Relaxed structures from a DFT study of the Si vacancy at the stacking fault on (0001) in TaSi2 (P6222)

They can include metastable forms and reference structures, such as a clean host or a free molecule. Learned potentials proposed many of the starting structures, and made any amorphous part.

A guest at one site (Si95Ta48), relaxed in r2SCAN:
143
Lattice="9.5525 0 0 -4.7762 8.2727 0 -1.1941 2.0682 26.3505" pbc="T T T"
Si 1.135 0.653 1.039
Si 5.911 0.654 1.04
Ta -1.192 2.066 1.04
Ta 3.583 2.066 1.041
Si 1.254 3.479 1.039
Si 6.03 3.479 1.039
Si -1.253 4.789 1.04
Si 3.523 4.79 1.041
Ta -3.582 6.203 1.041
Ta 1.195 6.203 1.041
Si -1.133 7.615 1.04
Si 3.642 7.615 1.039
Si 0.001 1.306 3.229
Si 4.776 1.305 3.23
Si 2.388 2.821 3.23
Si 7.166 2.822 3.229
Ta 0.001 4.134 3.225
Ta 4.777 4.132 3.227
Si -2.387 5.444 3.23
Si 2.386 5.443 3.232
Si 0.003 6.959 3.231
Si 4.778 6.958 3.23
Ta -2.388 8.269 3.226
Ta 2.388 8.268 3.226
Si 3.643 0.647 5.417
Si 8.418 0.646 5.416
Ta 1.196 2.062 5.416
Ta 5.974 2.06 5.412
Si -1.248 3.479 5.416
Si 3.523 3.476 5.418
Si 1.253 4.779 5.425
Si 6.032 4.782 5.417
Ta -1.189 6.2 5.414
Ta 3.583 6.197 5.414
Si -3.637 7.611 5.418
Si 1.139 7.613 5.422
Si 1.139 0.651 7.607
Si 5.905 0.656 7.617
Ta -1.19 2.063 7.598
Ta 3.585 2.058 7.605
Si 1.27 3.453 7.638
Si 6.025 3.463 7.611
Si -1.253 4.794 7.609
Si 3.529 4.785 7.608
Ta 1.198 6.195 7.614
Ta 5.97 6.189 7.607
Si -1.13 7.606 7.611
Si 3.644 7.607 7.61
Si 0.01 1.293 9.774
Si 4.766 1.338 9.823
Si 2.426 2.827 9.834
Si 7.178 2.843 9.782
Ta 0.004 4.139 9.8
Ta 4.789 4.127 9.776
Si -2.397 5.417 9.802
Si 2.414 5.395 9.815
Si -0.003 6.981 9.795
Si 4.783 6.983 9.787
Ta -2.383 8.267 9.799
Ta 2.387 8.263 9.804
Ta 1.152 2.06 11.933
Ta 6.028 2.055 11.944
Ta -1.19 6.196 11.941
Ta 3.582 6.269 11.937
Si -1.195 3.363 11.994
Si 1.303 4.852 11.985
Si 5.88 4.853 12.003
Si -3.57 7.47 11.991
Si 1.168 7.465 11.99
Si 3.598 9.079 11.983
Si -1.19 9.205 11.981
Si 2.409 1.41 14.159
Si 7.173 1.351 14.224
Si -0.012 2.793 14.222
Si 4.738 2.803 14.18
Ta -2.387 4.145 14.2
Si 0.021 5.488 14.202
Si 4.734 5.46 14.182
Si -2.389 6.93 14.202
Si 2.372 6.921 14.216
Ta -4.775 8.275 14.2
Ta -0.013 8.278 14.192
Ta 2.365 4.14 14.274
Si -1.222 3.376 16.434
Si 3.57 3.37 16.441
Si 1.207 4.909 16.446
Si 5.979 4.914 16.424
Si -3.604 7.511 16.432
Si 1.166 7.52 16.433
Si 3.608 9.05 16.437
Si -1.188 9.052 16.427
Ta 1.194 2.088 16.484
Ta 5.964 2.075 16.475
Ta -1.2 6.215 16.478
Ta 3.579 6.207 16.486
Si 2.454 2.732 18.637
Si 7.227 2.734 18.633
Ta -0.004 4.138 18.636
Ta 4.777 4.14 18.636
Si -2.454 5.548 18.633
Si 2.319 5.548 18.635
Si 0.061 6.87 18.635
Si 4.842 6.87 18.635
Ta -2.389 8.274 18.639
Ta 2.385 8.278 18.632
Si -4.842 9.683 18.637
Si -0.07 9.681 18.631
Si -0.058 2.722 20.822
Si 4.719 2.722 20.821
Ta -2.39 4.139 20.826
Ta 2.387 4.141 20.826
Si 0.055 5.555 20.822
Si 4.831 5.556 20.823
Si -2.448 6.858 20.821
Si 2.33 6.861 20.821
Ta -4.778 8.275 20.826
Ta -0.002 8.275 20.826
Si -2.333 9.692 20.823
Si 2.444 9.691 20.822
Ta 1.192 2.069 23.016
Ta 5.969 2.07 23.016
Si -1.194 3.38 23.013
Si 3.582 3.38 23.013
Si 1.193 4.895 23.014
Si 5.968 4.895 23.013
Ta -1.195 6.206 23.016
Ta 3.581 6.206 23.017
Si -3.583 7.517 23.013
Si 1.194 7.517 23.013
Si -1.196 9.032 23.014
Si 3.58 9.031 23.014
Si 2.446 2.723 25.203
Si 7.222 2.723 25.203
Ta -0.001 4.136 25.203
Ta 4.776 4.136 25.203
Si -2.447 5.548 25.203
Si 2.329 5.549 25.204
Si 0.058 6.86 25.202
Si 4.835 6.86 25.203
Ta -2.388 8.272 25.203
Ta 2.387 8.272 25.203
Si -4.835 9.685 25.203
Si -0.059 9.685 25.203

A guest at one site (Si95Ta48), relaxed in r2SCAN:
143
Lattice="9.5525 0 0 -4.7762 8.2727 0 -1.1941 2.0682 26.3505" pbc="T T T"
Si 1.136 0.653 1.038
Si 5.912 0.653 1.039
Ta -1.193 2.066 1.04
Ta 3.585 2.067 1.039
Si 1.255 3.478 1.039
Si 6.03 3.479 1.039
Si -1.252 4.79 1.039
Si 3.524 4.789 1.039
Ta -3.581 6.203 1.04
Ta 1.195 6.203 1.04
Si -1.134 7.616 1.038
Si 3.643 7.616 1.038
Si 0.001 1.308 3.231
Si 4.776 1.308 3.231
Si 2.388 2.822 3.231
Si 7.166 2.823 3.231
Ta 0.001 4.134 3.229
Ta 4.776 4.134 3.229
Si -2.388 5.445 3.231
Si 2.388 5.445 3.231
Si 0.001 6.96 3.231
Si 4.778 6.959 3.231
Ta -2.388 8.27 3.228
Ta 2.389 8.27 3.229
Si 3.638 0.655 5.422
Si 8.415 0.651 5.422
Ta 1.193 2.067 5.418
Ta 5.97 2.067 5.419
Si -1.251 3.479 5.421
Si 3.524 3.479 5.423
Si 1.252 4.788 5.422
Si 6.029 4.789 5.422
Ta -1.193 6.203 5.419
Ta 3.582 6.202 5.419
Si -3.641 7.617 5.421
Si 1.136 7.619 5.423
Si 1.129 0.66 7.616
Si 5.899 0.664 7.619
Ta 3.58 2.068 7.617
Ta 8.356 2.064 7.61
Si 1.256 3.472 7.618
Si 6.024 3.474 7.62
Si -1.255 4.79 7.614
Si 3.524 4.793 7.616
Ta 1.192 6.202 7.614
Ta 5.97 6.203 7.612
Si -1.14 7.613 7.612
Si 3.644 7.611 7.613
Si 0.005 1.295 9.807
Si 4.756 1.285 9.824
Si 2.379 2.836 9.813
Si 7.16 2.846 9.794
Ta -0.002 4.128 9.815
Ta 4.772 4.136 9.823
Si -2.389 5.427 9.796
Si 2.392 5.423 9.798
Si -0.009 6.984 9.792
Si 4.779 6.985 9.801
Ta -2.388 8.269 9.808
Ta 2.385 8.275 9.798
Ta 5.97 2.075 11.943
Ta -1.195 6.208 11.943
Ta 1.19 2.072 11.964
Si -1.202 3.336 12.009
Si 1.197 4.941 12
Si 5.982 4.953 12.002
Ta 3.582 6.211 11.952
Si 1.176 7.497 11.982
Si -3.561 7.554 12.048
Si 3.574 9.066 11.997
Si 3.56 3.304 12.063
Si -1.246 9.061 12.086
Si 7.156 1.349 14.219
Si 0.015 2.769 14.223
Si 4.769 2.765 14.225
Ta -2.384 4.142 14.209
Ta 2.399 4.218 14.204
Si -0.005 5.494 14.217
Si 4.795 5.49 14.22
Si 2.344 6.937 14.22
Si -2.387 6.978 14.223
Ta 0.034 8.249 14.206
Ta 4.685 8.213 14.206
Si -1.224 9.048 16.34
Si 3.554 3.326 16.368
Si -1.21 3.36 16.419
Si 1.219 4.924 16.427
Si 5.996 4.926 16.428
Si 1.162 7.523 16.449
Si -3.571 7.576 16.381
Si 3.595 9.042 16.434
Ta 1.201 2.08 16.455
Ta 5.977 2.081 16.489
Ta -1.191 6.21 16.485
Ta 3.586 6.218 16.476
Si 2.457 2.727 18.612
Si 7.241 2.729 18.636
Ta 0.011 4.123 18.613
Ta 4.78 4.129 18.615
Si -2.443 5.536 18.631
Si 2.333 5.537 18.627
Si 0.07 6.864 18.633
Si 4.857 6.87 18.617
Ta -2.375 8.262 18.621
Ta 2.393 8.272 18.635
Si -4.825 9.67 18.612
Si -0.082 9.664 18.601
Si -0.051 2.715 20.811
Si 4.726 2.715 20.804
Ta -2.386 4.136 20.822
Ta 2.393 4.132 20.818
Si 0.06 5.542 20.813
Si 4.836 5.552 20.807
Si -2.441 6.858 20.814
Si 2.337 6.852 20.816
Ta -4.771 8.272 20.819
Ta 0.003 8.27 20.82
Si -2.328 9.686 20.809
Si 2.449 9.686 20.818
Ta 1.198 2.065 23.011
Ta 5.974 2.066 23.01
Si -1.188 3.375 23.008
Si 3.589 3.375 23.004
Si 1.198 4.89 23.008
Si 5.971 4.893 23.007
Ta -1.19 6.201 23.011
Ta 3.587 6.202 23.012
Si -3.579 7.513 23.008
Si 1.198 7.511 23.008
Si -1.193 9.029 23.007
Si 3.586 9.027 23.008
Si 2.45 2.723 25.198
Si 7.225 2.724 25.199
Ta 0.002 4.135 25.199
Ta 4.778 4.135 25.199
Si -2.444 5.547 25.199
Si 2.332 5.546 25.199
Si 0.061 6.858 25.199
Si 4.838 6.86 25.2
Ta -2.385 8.271 25.2
Ta 2.39 8.271 25.199
Si -4.831 9.684 25.201
Si -0.057 9.683 25.199

A guest at one site (Si95Ta48), relaxed in r2SCAN:
143
Lattice="9.5525 0 0 -4.7762 8.2727 0 -1.1941 2.0682 26.3505" pbc="T T T"
Si 1.138 0.654 1.041
Si 5.913 0.655 1.04
Ta -1.191 2.068 1.041
Ta 3.586 2.067 1.04
Si 1.257 3.48 1.04
Si 6.032 3.48 1.04
Si -1.252 4.793 1.041
Si 3.524 4.792 1.042
Ta -3.579 6.204 1.04
Ta 1.197 6.204 1.04
Si -1.133 7.617 1.04
Si 3.648 7.613 1.044
Si 0.005 1.306 3.228
Si 4.781 1.312 3.231
Si 2.394 2.826 3.228
Si 7.17 2.83 3.23
Ta 0.004 4.137 3.224
Ta 4.777 4.139 3.226
Si -2.389 5.448 3.23
Si 2.391 5.449 3.233
Si 0.005 6.963 3.228
Si 4.79 6.963 3.24
Ta -2.384 8.274 3.227
Ta 2.392 8.272 3.224
Si 3.641 0.659 5.417
Si 8.427 0.651 5.413
Ta 1.201 2.067 5.402
Ta 5.987 2.073 5.415
Si -1.238 3.476 5.417
Si 3.528 3.485 5.419
Si 1.256 4.786 5.424
Si 6.024 4.792 5.421
Ta -1.192 6.206 5.41
Ta 3.591 6.208 5.42
Si 1.142 7.617 5.416
Si -3.629 7.645 5.454
Si 5.9 0.663 7.6
Ta 3.578 2.072 7.605
Ta 8.339 2.059 7.57
Si 1.205 3.433 7.628
Si 6.048 3.477 7.624
Si -1.263 4.798 7.605
Si 3.516 4.792 7.614
Ta 1.197 6.204 7.611
Ta 5.962 6.202 7.615
Si -1.147 7.615 7.595
Si 3.662 7.649 7.647
Si 1.092 0.705 7.687
Si 4.779 1.31 9.785
Si 2.272 2.763 9.769
Si 7.264 2.773 9.796
Ta 4.778 4.134 9.797
Ta 0 4.207 9.806
Si -2.401 5.422 9.788
Si 2.407 5.419 9.783
Si 0.002 7.007 9.783
Si 4.769 7.092 9.789
Ta -2.341 8.266 9.792
Ta 2.351 8.266 9.796
Ta 5.965 2.081 11.939
Ta -1.196 6.206 11.931
Ta 3.583 6.209 11.938
Si -3.611 7.547 11.949
Si 3.638 9.058 11.923
Ta 1.198 2.064 11.965
Si -1.179 3.317 11.959
Si 3.557 3.34 11.972
Si 1.209 4.939 11.988
Si 5.975 4.936 11.984
Si 1.188 7.496 12
Si -1.174 9.07 11.995
Si 7.181 1.336 14.185
Si 2.384 1.35 14.211
Si -0.009 2.779 14.21
Si 4.767 2.791 14.219
Ta -2.387 4.134 14.2
Ta 2.386 4.13 14.204
Si -0.001 5.483 14.214
Si 4.781 5.488 14.211
Si -2.4 6.918 14.211
Si 2.382 6.924 14.215
Ta -0.002 8.27 14.217
Ta 4.769 8.263 14.209
Si -1.22 3.362 16.435
Si 3.555 3.364 16.438
Si 1.215 4.898 16.435
Si 5.991 4.902 16.434
Si -3.608 7.503 16.435
Si 1.171 7.502 16.439
Si -1.176 9.039 16.438
Si 3.597 9.042 16.434
Ta 1.19 2.065 16.49
Ta 5.97 2.063 16.487
Ta -1.198 6.199 16.488
Ta 3.58 6.2 16.486
Si 2.454 2.726 18.638
Si 7.231 2.726 18.637
Ta -0.003 4.133 18.636
Ta 4.774 4.132 18.634
Si -2.46 5.542 18.637
Si 2.317 5.543 18.636
Si 0.067 6.86 18.638
Si 4.842 6.862 18.636
Ta -2.391 8.269 18.635
Ta 2.384 8.27 18.638
Si -4.849 9.676 18.636
Si -0.07 9.679 18.637
Si -0.057 2.717 20.823
Si 4.719 2.718 20.822
Ta 2.387 4.134 20.828
Ta 7.163 4.134 20.827
Si 0.055 5.549 20.823
Si 4.831 5.55 20.822
Si -2.445 6.853 20.823
Si 2.331 6.853 20.823
Ta -0.001 8.27 20.827
Ta 4.776 8.27 20.827
Si -2.333 9.686 20.823
Si 2.444 9.687 20.824
Ta 1.195 2.068 23.017
Ta 5.97 2.066 23.018
Si -1.194 3.377 23.015
Si 3.583 3.377 23.015
Si 1.194 4.892 23.015
Si 5.97 4.893 23.015
Ta -1.194 6.203 23.018
Ta 3.582 6.203 23.018
Si -3.582 7.513 23.014
Si 1.195 7.514 23.014
Si -1.194 9.029 23.015
Si 3.583 9.029 23.015
Si 2.447 2.722 25.203
Si 7.223 2.722 25.205
Ta 0 4.136 25.204
Ta 4.777 4.136 25.204
Si -2.446 5.549 25.203
Si 2.33 5.549 25.204
Si 0.06 6.859 25.203
Si 4.836 6.859 25.204
Ta -2.387 8.272 25.203
Ta 2.388 8.272 25.203
Si -4.834 9.685 25.203
Si -0.058 9.685 25.204

A guest at one site (Si95Ta48), relaxed in r2SCAN:
143
Lattice="9.5525 0 0 -4.7762 8.2727 0 -1.1941 2.0682 26.3505" pbc="T T T"
Si 1.112 0.642 1.038
Ta -1.172 2.039 1.039
Ta 3.516 2.03 1.04
Si 1.247 3.497 1.037
Si -1.339 4.742 1.038
Si 3.649 4.73 1.025
Ta -3.596 6.238 1.039
Ta 1.192 6.204 1.04
Si -1.124 7.604 1.039
Si 3.616 7.603 1.038
Si 5.921 0.795 1.052
Si 7.106 2.847 3.145
Si -0.014 1.326 3.236
Si 4.795 1.379 3.203
Si 2.381 2.833 3.228
Ta 0 4.15 3.225
Si -2.407 5.413 3.185
Si 2.401 5.435 3.206
Si 0.002 6.972 3.219
Si 4.771 6.969 3.229
Ta -2.384 8.277 3.218
Ta 2.384 8.276 3.228
Ta 4.771 4.157 3.268
Si 3.649 0.658 5.402
Si 8.414 0.655 5.411
Ta 1.193 2.069 5.414
Ta 5.973 2.066 5.421
Si -1.27 3.461 5.376
Si 3.533 3.476 5.413
Si 1.253 4.799 5.408
Si 6.035 4.789 5.416
Ta -1.191 6.198 5.404
Ta 3.587 6.192 5.409
Si -3.634 7.617 5.41
Si 1.135 7.616 5.41
Si 1.136 0.656 7.599
Si 5.911 0.657 7.6
Ta -1.192 2.067 7.602
Ta 3.583 2.067 7.606
Si 1.252 3.479 7.598
Si 6.035 3.478 7.6
Si -1.249 4.786 7.587
Si 3.52 4.792 7.599
Ta -3.58 6.205 7.605
Ta 1.193 6.206 7.604
Si -1.135 7.613 7.593
Si 3.643 7.611 7.597
Si 0.003 1.287 9.782
Si 4.779 1.286 9.782
Si 2.386 2.85 9.783
Si 7.165 2.848 9.782
Ta 0.002 4.137 9.798
Ta 4.778 4.136 9.797
Si -2.381 5.423 9.778
Si 2.39 5.423 9.783
Si -0.002 6.986 9.782
Si 4.776 6.985 9.783
Ta -2.387 8.272 9.797
Ta 2.391 8.273 9.798
Ta 1.195 2.068 11.936
Ta 5.971 2.068 11.935
Ta -1.193 6.204 11.936
Ta 3.583 6.204 11.936
Si -1.204 3.342 11.988
Si 3.572 3.343 11.988
Si 1.207 4.929 11.988
Si 5.984 4.93 11.986
Si -3.592 7.479 11.988
Si 1.184 7.479 11.988
Si -1.181 9.066 11.988
Si 3.595 9.065 11.988
Si 2.393 1.351 14.223
Si 7.169 1.351 14.222
Si -0.003 2.785 14.223
Si 4.775 2.785 14.223
Ta -2.387 4.136 14.207
Ta 2.39 4.136 14.207
Si 0.004 5.487 14.223
Si 4.781 5.486 14.223
Si -2.39 6.921 14.223
Si 2.386 6.921 14.224
Ta -4.775 8.272 14.206
Ta 0.001 8.272 14.207
Si -1.218 3.37 16.444
Si 3.559 3.37 16.443
Si 1.22 4.904 16.442
Si 5.997 4.905 16.445
Si -3.606 7.507 16.443
Si 1.17 7.507 16.444
Si -1.168 9.04 16.443
Si 3.608 9.041 16.443
Ta 1.196 2.069 16.491
Ta 5.972 2.069 16.491
Ta -1.192 6.206 16.491
Ta 3.584 6.205 16.492
Si 2.457 2.727 18.643
Si 7.234 2.728 18.643
Ta -0.001 4.138 18.637
Ta 4.775 4.138 18.638
Si 2.319 5.548 18.643
Si -2.455 5.552 18.646
Si 0.069 6.862 18.644
Si 4.845 6.866 18.643
Ta -2.387 8.274 18.637
Ta 2.388 8.276 18.637
Si -4.845 9.685 18.643
Si -0.068 9.684 18.642
Si -0.057 2.725 20.826
Si 4.717 2.722 20.827
Ta -2.387 4.139 20.827
Ta 2.387 4.139 20.826
Si 0.055 5.552 20.832
Si 4.835 5.556 20.825
Si -2.449 6.867 20.837
Si 2.331 6.86 20.825
Ta -4.777 8.275 20.83
Ta 0 8.271 20.828
Si -2.331 9.685 20.827
Si 2.442 9.69 20.829
Ta 1.194 2.067 23.014
Ta 5.962 2.08 23.02
Si -1.191 3.384 23.019
Si 3.581 3.39 23.015
Si 1.2 4.901 23.026
Si 5.972 4.901 23.013
Ta -1.198 6.211 23.024
Ta 3.581 6.208 23.006
Si 1.192 7.515 23.019
Si -1.188 9.028 23.021
Si 3.581 9.029 23.018
Si -3.61 7.51 23.052
Si 2.449 2.715 25.201
Si 7.226 2.716 25.2
Ta 0.005 4.139 25.209
Ta 4.792 4.122 25.159
Si -2.486 5.549 25.244
Si 2.398 5.531 25.227
Si 0.068 6.857 25.211
Ta -2.378 8.266 25.202
Ta 2.388 8.267 25.2
Si -4.829 9.666 25.193
Si -0.063 9.702 25.223
Si 4.822 6.798 25.283

A guest at one site (Si95Ta48), relaxed in r2SCAN:
143
Lattice="9.5525 0 0 -4.7762 8.2727 0 -1.1941 2.0682 26.3505" pbc="T T T"
Si 1.131 0.646 1.041
Si 5.909 0.645 1.041
Ta 8.353 2.07 1.033
Si 1.292 3.481 0.997
Si 5.961 3.462 1.015
Si 3.534 4.73 0.958
Si -1.262 4.788 1.03
Ta 1.183 6.198 1.04
Ta 5.969 6.199 1.042
Si -1.132 7.633 1.018
Si 3.635 7.598 1.048
Ta 3.565 2.053 1.083
Si -0.002 1.316 3.222
Si 4.778 1.323 3.226
Si 2.387 2.834 3.228
Si 7.159 2.833 3.215
Ta 0.004 4.144 3.219
Ta 4.778 4.14 3.237
Si -2.386 5.447 3.222
Si 2.416 5.442 3.188
Si -0.006 6.961 3.221
Si 4.778 6.961 3.224
Ta -2.378 8.286 3.224
Ta 2.389 8.272 3.229
Si 3.645 0.658 5.411
Si 8.418 0.66 5.412
Ta 1.193 2.072 5.411
Ta 5.972 2.071 5.413
Si -1.251 3.483 5.407
Si 3.521 3.486 5.414
Si 1.258 4.802 5.401
Si 6.03 4.796 5.413
Ta -1.194 6.204 5.411
Ta 3.583 6.208 5.409
Si -3.638 7.62 5.41
Si 1.135 7.616 5.411
Si 1.133 0.662 7.599
Si 5.91 0.66 7.599
Ta -1.195 2.071 7.603
Ta 3.582 2.071 7.603
Si 1.252 3.484 7.595
Si 6.03 3.48 7.599
Si -1.255 4.796 7.597
Si 3.521 4.8 7.599
Ta -3.583 6.209 7.603
Ta 1.193 6.207 7.604
Si -1.135 7.616 7.599
Si 3.642 7.616 7.599
Si 0 1.289 9.783
Si 4.776 1.289 9.783
Si 2.385 2.852 9.783
Si 7.162 2.852 9.785
Ta -0.001 4.139 9.797
Ta 4.775 4.138 9.796
Si -2.389 5.425 9.782
Si 2.388 5.425 9.783
Si -0.002 6.988 9.784
Si 4.774 6.988 9.784
Ta -2.389 8.276 9.797
Ta 2.387 8.275 9.798
Ta 1.192 2.069 11.936
Ta 5.969 2.069 11.936
Ta -1.195 6.205 11.936
Ta 3.582 6.205 11.937
Si -1.205 3.344 11.988
Si 3.571 3.343 11.987
Si 1.205 4.931 11.988
Si 5.981 4.931 11.989
Si -3.594 7.479 11.988
Si 1.182 7.48 11.989
Si -1.184 9.067 11.989
Si 3.593 9.068 11.989
Si 7.167 1.349 14.223
Si 2.39 1.351 14.224
Si -0.005 2.784 14.224
Si 4.771 2.784 14.224
Ta 2.387 4.135 14.206
Ta 7.163 4.135 14.207
Si 0.002 5.487 14.223
Si 4.777 5.487 14.224
Si -2.392 6.921 14.224
Si 2.383 6.92 14.225
Ta -0.001 8.272 14.207
Ta 4.775 8.271 14.206
Si -1.22 3.368 16.445
Si 3.555 3.368 16.445
Si 1.216 4.901 16.444
Si 5.995 4.903 16.444
Si -3.609 7.505 16.444
Si 1.163 7.504 16.448
Si -1.17 9.039 16.445
Si 3.605 9.038 16.444
Ta 1.191 2.067 16.49
Ta 5.969 2.067 16.49
Ta -1.196 6.204 16.489
Ta 3.581 6.203 16.491
Si 2.455 2.723 18.642
Si 7.23 2.723 18.642
Ta -0.002 4.133 18.638
Ta 4.774 4.133 18.634
Si -2.455 5.547 18.644
Si 2.315 5.546 18.642
Si 4.845 6.858 18.643
Ta -2.387 8.272 18.636
Ta 2.385 8.27 18.636
Si -4.845 9.679 18.645
Si -0.067 9.68 18.648
Si 0.062 6.852 18.653
Si -0.054 2.719 20.828
Si 4.711 2.722 20.836
Ta -2.387 4.136 20.825
Ta 2.385 4.133 20.817
Si 4.822 5.543 20.825
Si -2.446 6.863 20.83
Si 2.325 6.853 20.823
Ta -0.005 8.265 20.835
Ta 4.77 8.258 20.83
Si -2.331 9.685 20.829
Si 2.438 9.686 20.829
Si 0.074 5.529 20.863
Ta 1.199 2.072 23.015
Ta 5.967 2.073 23.024
Si -1.179 3.394 23.006
Si 3.565 3.448 23.039
Si 5.977 4.9 23.014
Ta -1.193 6.218 23.017
Ta 3.587 6.227 22.975
Si -3.594 7.504 23.035
Si -1.195 9.04 23.023
Si 3.588 9.038 23.012
Si 1.253 4.915 23.096
Si 1.213 7.481 23.056
Si 7.246 2.71 25.203
Si 2.437 2.865 25.189
Ta -0.022 4.108 25.204
Ta 4.843 4.097 25.203
Si -2.44 5.565 25.204
Si 0.145 6.811 25.202
Si 4.709 6.8 25.215
Ta -2.387 8.272 25.203
Ta 2.402 8.305 25.203
Si -4.81 9.671 25.203
Si -0.07 9.672 25.202
